Relaxed structures: P63/mmc Co(10-10) on Pm-3m CuAu3(100)

5 cells of Co(10-10) on 3 of CuAu3(100), with [0001] along [010]; the film is strained by −0.1% and −2.7% in the plane and +1.6% along its normal. The learned potential PET-MAD placed the film on the substrate, for up to three pairs of terminations. DFT then relaxed up to 6 Å on each side of the interface, with the rest of the substrate held and the rest of the film rigid, and the same atoms of each slab alone.

The interface (Au27Co60Cu9), relaxed in r2SCAN+rVV10:
96
Lattice="3.9988 0 0 0 11.9963 0 0 0 38.4" pbc="T T F"
Au 0.001 1.996 7.496
Au 2 3.995 7.495
Au 0.001 5.995 7.496
Au 2 7.994 7.495
Au 0.001 9.994 7.496
Au 2 11.993 7.495
Cu 0 0.001 9.435
Cu 0 4 9.435
Cu 0 7.999 9.435
Au 1.999 1.998 9.477
Au 1.999 5.996 9.477
Au 1.999 9.995 9.477
Au 2 -0.001 11.465
Au 0.001 1.999 11.466
Au 2 3.998 11.465
Au 0.001 5.998 11.466
Au 2 7.997 11.465
Au 0.001 9.997 11.466
Cu 0.003 0.037 13.434
Au 2.003 9.984 13.418
Au 2.002 2.03 13.471
Cu 0.001 4.007 13.499
Au 2.002 5.973 13.483
Cu 0.003 7.945 13.451
Au 0.006 9.989 15.318
Au 2.006 0.002 15.401
Au 2.005 7.984 15.438
Au 0.005 1.983 15.498
Au 2.002 3.997 15.49
Au 0.004 6.009 15.537
Cu 0.009 11.83 17.146
Cu 0.007 8.199 17.192
Cu 0.001 3.959 17.263
Au 2.004 1.931 17.649
Au 2.008 10.018 17.575
Au 2.003 6.026 17.664
Co 0.009 9.913 19.274
Co 0.008 0.359 19.409
Co 0.007 2.69 19.352
Co 0.007 5.138 19.365
Co 0.008 7.454 19.399
Co 2.007 3.911 19.976
Co 2.008 8.711 20.023
Co 2.008 11.11 20.056
Co 2.007 1.51 20.176
Co 2.007 6.314 20.192
Co 0.008 1.52 21.529
Co 0.008 3.911 21.456
Co 0.008 6.303 21.536
Co 0.009 8.71 21.454
Co 0.008 11.105 21.466
Co 2.008 9.906 22.218
Co 2.008 0.297 22.269
Co 2.008 2.727 22.254
Co 2.008 5.092 22.261
Co 2.008 7.529 22.268
Co 0.009 9.907 23.634
Co 0.009 0.306 23.656
Co 0.008 2.716 23.654
Co 0.008 5.104 23.657
Co 0.009 7.515 23.656
Co 2.008 1.51 24.418
Co 2.008 3.909 24.425
Co 2.008 6.311 24.419
Co 2.008 8.715 24.419
Co 2.008 11.102 24.417
Co 0.009 1.511 25.835
Co 0.009 3.91 25.835
Co 0.009 6.309 25.835
Co 0.009 8.709 25.835
Co 0.009 11.108 25.835
Co 2.008 0.311 26.558
Co 2.008 2.711 26.558
Co 2.008 5.11 26.558
Co 2.008 7.509 26.558
Co 2.008 9.908 26.558
Co 0.009 0.311 28.004
Co 0.009 2.711 28.004
Co 0.009 5.11 28.004
Co 0.009 7.509 28.004
Co 0.009 9.908 28.004
Co 2.008 1.511 28.727
Co 2.008 3.91 28.727
Co 2.008 6.309 28.727
Co 2.008 8.709 28.727
Co 2.008 11.108 28.727
Co 0.009 1.511 30.173
Co 0.009 3.91 30.173
Co 0.009 6.309 30.173
Co 0.009 8.709 30.173
Co 0.009 11.108 30.173
Co 2.008 0.311 30.896
Co 2.008 2.711 30.896
Co 2.008 5.11 30.896
Co 2.008 7.509 30.896
Co 2.008 9.908 30.896

The strained slab of P63/mmc Co(10-10) alone (Co60), relaxed in r2SCAN+rVV10:
60
Lattice="3.9988 0 0 0 11.9963 0 0 0 25.6" pbc="T T F"
Co 0.01 0.315 7.087
Co 0.01 2.715 7.087
Co 0.01 5.114 7.087
Co 0.01 7.513 7.087
Co 0.01 9.912 7.087
Co 2.009 1.515 7.755
Co 2.009 3.914 7.755
Co 2.009 6.314 7.755
Co 2.009 8.713 7.755
Co 2.009 11.112 7.755
Co 0.01 1.515 9.167
Co 0.01 3.914 9.167
Co 0.01 6.314 9.167
Co 0.01 8.713 9.167
Co 0.01 11.112 9.167
Co 2.009 0.315 9.937
Co 2.009 2.715 9.937
Co 2.009 5.114 9.937
Co 2.009 7.513 9.937
Co 2.009 9.912 9.937
Co 0.01 0.315 11.343
Co 0.01 2.715 11.343
Co 0.01 5.114 11.343
Co 0.01 7.513 11.343
Co 0.01 9.912 11.343
Co 2.009 1.515 12.108
Co 2.009 3.914 12.108
Co 2.009 6.314 12.108
Co 2.009 8.713 12.108
Co 2.009 11.112 12.108
Co 0.01 1.515 13.523
Co 0.01 3.914 13.523
Co 0.01 6.313 13.523
Co 0.01 8.713 13.523
Co 0.01 11.112 13.523
Co 2.01 0.315 14.246
Co 2.01 2.715 14.246
Co 2.01 5.114 14.246
Co 2.01 7.513 14.246
Co 2.01 9.912 14.246
Co 0.01 0.315 15.692
Co 0.01 2.715 15.692
Co 0.01 5.114 15.692
Co 0.01 7.513 15.692
Co 0.01 9.912 15.692
Co 2.01 1.515 16.415
Co 2.01 3.914 16.415
Co 2.01 6.313 16.415
Co 2.01 8.713 16.415
Co 2.01 11.112 16.415
Co 0.01 1.515 17.861
Co 0.01 3.914 17.861
Co 0.01 6.313 17.861
Co 0.01 8.713 17.861
Co 0.01 11.112 17.861
Co 2.01 0.315 18.584
Co 2.01 2.715 18.584
Co 2.01 5.114 18.584
Co 2.01 7.513 18.584
Co 2.01 9.912 18.584

The interface (Au27Co60Cu9), relaxed in r2SCAN+rVV10:
96
Lattice="3.9988 0 0 0 11.9963 0 0 0 38.4" pbc="T T F"
Au 2.002 1.996 7.325
Au 2.002 5.995 7.325
Au 2.002 9.993 7.325
Cu 0.001 0.002 7.554
Cu 0.001 4 7.554
Cu 0.001 7.999 7.554
Au 1.999 0.001 9.384
Au 3.997 2 9.382
Au 1.999 4 9.384
Au 3.997 5.999 9.382
Au 1.999 7.998 9.384
Au 3.997 9.997 9.382
Cu 3.994 0.002 11.383
Au 2 2 11.402
Cu 3.994 4.001 11.383
Au 2 5.999 11.402
Cu 3.994 8 11.383
Au 2 9.998 11.402
Au 2.004 0.02 13.414
Au 0.005 1.993 13.426
Au 2.004 3.971 13.399
Au 0.004 5.984 13.366
Au 2.006 8.006 13.38
Au 0.005 10.019 13.383
Au 2.006 5.986 15.323
Cu 0.025 8.004 15.324
Cu 0.017 0.015 15.406
Cu 0.021 3.979 15.387
Au 2.009 10.005 15.364
Au 2.011 2.001 15.455
Au 2.042 4.073 17.245
Au 2.049 7.973 17.165
Au 2.034 11.943 17.266
Au 0.056 6.04 17.674
Au 0.051 9.935 17.713
Au 0.041 2.015 17.766
Co 2.079 5.725 19.402
Co 2.079 10.484 19.451
Co 2.087 0.959 19.556
Co 2.091 3.258 19.59
Co 2.097 8.126 19.638
Co 0.086 4.516 20.177
Co 0.085 11.705 20.167
Co 0.089 6.901 20.253
Co 0.09 9.317 20.297
Co 0.09 2.11 20.357
Co 2.089 4.514 21.609
Co 2.088 11.705 21.604
Co 2.09 2.107 21.723
Co 2.091 6.897 21.653
Co 2.09 9.32 21.684
Co 0.09 0.89 22.43
Co 0.09 3.333 22.431
Co 0.091 5.703 22.397
Co 0.09 8.102 22.427
Co 0.09 10.52 22.41
Co 2.091 0.902 23.824
Co 2.091 3.318 23.824
Co 2.092 5.706 23.811
Co 2.091 8.107 23.824
Co 2.091 10.514 23.817
Co 0.092 2.112 24.585
Co 0.092 4.515 24.59
Co 0.092 6.907 24.584
Co 0.092 9.307 24.584
Co 0.092 11.704 24.593
Co 2.092 2.111 26.002
Co 2.092 4.51 26.002
Co 2.092 6.909 26.002
Co 2.092 9.308 26.002
Co 2.092 11.708 26.002
Co 0.092 0.911 26.725
Co 0.092 3.31 26.725
Co 0.092 5.709 26.725
Co 0.092 8.109 26.725
Co 0.092 10.508 26.725
Co 2.092 0.911 28.171
Co 2.092 3.31 28.171
Co 2.092 5.709 28.171
Co 2.092 8.109 28.171
Co 2.092 10.508 28.171
Co 0.092 2.111 28.894
Co 0.092 4.51 28.894
Co 0.092 6.909 28.894
Co 0.092 9.308 28.894
Co 0.092 11.708 28.894
Co 2.092 2.111 30.34
Co 2.092 4.51 30.34
Co 2.092 6.909 30.34
Co 2.092 9.308 30.34
Co 2.092 11.708 30.34
Co 0.092 0.911 31.063
Co 0.092 3.31 31.063
Co 0.092 5.709 31.063
Co 0.092 8.109 31.063
Co 0.092 10.508 31.063
